Relaxed surfaces of KSbCuAgS4 (I-4)

Miller indices refer to the conventional cell with roughly a = 6.6 Å, c = 8.2 Å. A slab's termination, or an adsorbate's site, needn't be the most stable one. Unless it was free, the lattice is the bulk crystal's, which may come from another functional.

A (100) slab (4 Ag, 4 Cu, 4 K, 16 S and 4 Sb atoms), relaxed in r2SCAN+rVV10:
32
Lattice="6.5855 0 0 0 8.6034 0 0 0 28.3791" pbc="T T F"
S 4.695 1.37 7.8
S 1.673 7.411 7.937
K 3.305 4.29 8.929
Sb 3.329 0 9.1
Ag 6.478 1.375 9.524
Cu 0.287 7.03 9.639
S 4.778 7.116 10.333
S 2.104 1.357 10.657
S 1.387 5.64 11.082
S 5.026 3.031 11.28
Cu 3.26 2.268 12.504
Sb 6.576 4.334 12.505
Ag 3.369 6.341 12.538
K 6.567 0.002 12.654
S 1.402 2.897 13.733
S 5.426 5.769 14
S 4.452 1.467 14.379
S 1.891 7.199 14.646
K 3.311 4.304 15.725
Ag 6.51 2.039 15.841
Sb 3.302 0.032 15.874
Cu 0.033 6.57 15.875
S 4.852 7.333 17.099
S 1.906 1.339 17.297
S 1.189 5.659 17.722
S 5.1 2.815 18.046
Cu 3.006 2.728 18.74
Ag 3.4 5.677 18.856
Sb 6.549 4.302 19.279
K 6.573 8.591 19.45
S 1.619 3.109 20.442
S 5.183 5.672 20.579

A (101) slab (6 Ag, 6 Cu, 6 K, 24 S and 6 Sb atoms), relaxed in r2SCAN+rVV10 with the first 20 atoms held:
48
Lattice="6.3395 0 0 -0.5015 11.255 0 0 0 31.2481" pbc="T T F"
S 2.454 2.93 12.402
S 5.373 8.558 12.402
K 5.838 3.548 13.009
K 2.417 9.176 13.009
S 4.775 0.77 13.808
S 1.355 6.398 13.808
Cu 2.668 1.622 14.317
Cu 5.587 7.249 14.317
S 4.757 5.306 15.296
S 1.337 10.933 15.296
Sb 2.417 5.323 15.624
Sb 5.336 10.95 15.624
S 1.605 3.108 15.761
S 4.524 8.736 15.761
Ag 5.587 3.396 16.931
Ag 2.167 9.023 16.931
S 5.373 0.851 17.631
S 1.952 6.479 17.631
K 2.417 1.469 18.239
K 5.336 7.097 18.239
K 0.44 0.251 7.831
S 1.874 3.14 8.64
S 4.798 8.893 8.706
Cu -0.027 3.668 9.679
Cu 2.829 9.196 9.69
S 1.791 7.229 9.886
S 5.234 1.696 10.052
Sb 2.883 1.86 10.345
Sb 5.813 7.48 10.315
S 4.958 5.256 10.383
S 1.565 10.849 10.41
Ag 2.515 5.431 11.584
Ag 5.447 11.026 11.637
S 4.274 4.259 19.025
S 0.862 9.873 19.07
Cu 2.263 5.249 19.627
Cu 5.257 10.938 19.597
S 1.307 3.255 20.584
S 4.256 8.856 20.638
Sb 5.301 3.303 20.946
Sb 1.889 8.826 20.943
S 4.638 1.018 21.071
S 1.262 6.577 21.198
Ag 1.981 1.085 21.557
Ag 4.943 6.645 21.561
S 4.577 4.52 22.773
S 1.386 10.188 22.827
K 4.613 10.327 23.399

A (301) slab (6 Ag, 6 Cu, 6 K, 24 S and 6 Sb atoms), relaxed in r2SCAN+rVV10 with the first 20 atoms held:
48
Lattice="6.5855 0 0 3.2927 13.3186 0 0 0 29.4943" pbc="T T F"
S 1.47 0.898 12.29
K 6.585 6.708 12.503
S 7.815 12.579 12.484
Cu 3.293 8.792 13.035
S 5.356 3.515 13.206
Sb 6.585 10.876 13.567
Ag 3.293 12.961 14.099
S 1.822 4.86 14.161
S 8.056 9.234 14.417
K 3.293 1.726 14.63
S 4.522 7.596 14.611
Cu 6.585 3.81 15.162
S 5.356 11.851 15.333
Sb 3.293 5.894 15.694
Ag 6.585 7.978 16.226
S 8.408 13.196 16.288
S 4.763 4.252 16.544
S 1.23 2.614 16.738
K 3.293 10.062 16.757
Cu 6.585 12.146 17.289
S 8.233 6.695 7.827
Ag 6.444 8.212 8.154
S 4.389 9.361 8.181
Cu 6.817 5.726 9.298
Sb 3.284 7.627 9.325
S 4.924 1.678 9.914
S 4.744 5.863 10.047
K 3.269 11.697 10.219
S 1.367 4.07 10.273
S 8.658 8.544 11.116
Cu 3.472 0.945 11.392
Sb 6.542 2.537 11.381
Ag 3.357 4.416 11.805
S 5.055 9.891 12.102
S 1.93 6.79 17.452
Sb 6.569 0.896 17.848
Ag 3.425 2.455 17.91
S 5.119 7.962 18.544
S 4.775 12.601 18.722
S 7.746 10.825 18.891
K 6.545 4.951 19.01
Cu 3.029 7.717 19.191
S 5.209 1.857 19.557
Ag 3.391 10.537 20.037
Sb 6.565 9.1 20.09
S 8.276 7.751 20.973
K 6.791 12.914 21.023
S 5.206 10.123 21.697

A (110) slab (6 Ag, 6 Cu, 6 K, 24 S and 6 Sb atoms), relaxed in r2SCAN+rVV10:
48
Lattice="9.3133 0 0 0 8.6034 0 0 0 29.5299" pbc="T T F"
S 4.549 3.299 7.843
S 0.021 7.679 7.795
Ag 1.859 6.464 8.633
Cu 2.927 2.27 8.724
K 4.8 8.401 9.942
K 9.21 4.059 9.956
Sb 4.808 4.256 9.999
S 6.601 5.743 9.965
Sb 9.271 8.572 9.976
S 1.965 1.252 10.297
S 7.423 1.374 10.263
S 2.791 5.427 10.523
S 0.157 7.102 11.843
S 4.943 2.828 11.886
Cu 7.113 2.113 12.4
Ag 6.919 6.297 12.422
Cu 2.278 6.555 12.523
Ag 2.472 2.255 12.61
S 4.445 7.299 12.842
S 9.202 2.976 12.855
S 6.58 1.402 14.532
S 1.916 5.735 14.651
Sb 4.657 0.037 14.765
Sb 0 4.346 14.765
K 4.657 4.26 14.765
K 0 8.52 14.765
S 7.397 5.735 14.879
S 2.733 1.402 14.998
S 0.111 2.976 16.675
S 4.868 7.299 16.688
Ag 6.842 2.255 16.92
Cu 7.036 6.555 17.007
Cu 2.2 2.113 17.13
Ag 2.394 6.297 17.108
S 4.37 2.828 17.644
S 9.156 7.102 17.687
S 6.522 5.427 19.007
S 7.348 1.252 19.233
S 1.891 1.374 19.267
Sb 4.505 4.256 19.531
K 0.103 4.059 19.574
S 2.713 5.743 19.565
K 4.514 8.401 19.588
Sb 0.043 8.572 19.554
Cu 6.386 2.27 20.805
Ag 7.454 6.464 20.897
S 4.765 3.299 21.687
S 9.292 7.679 21.735
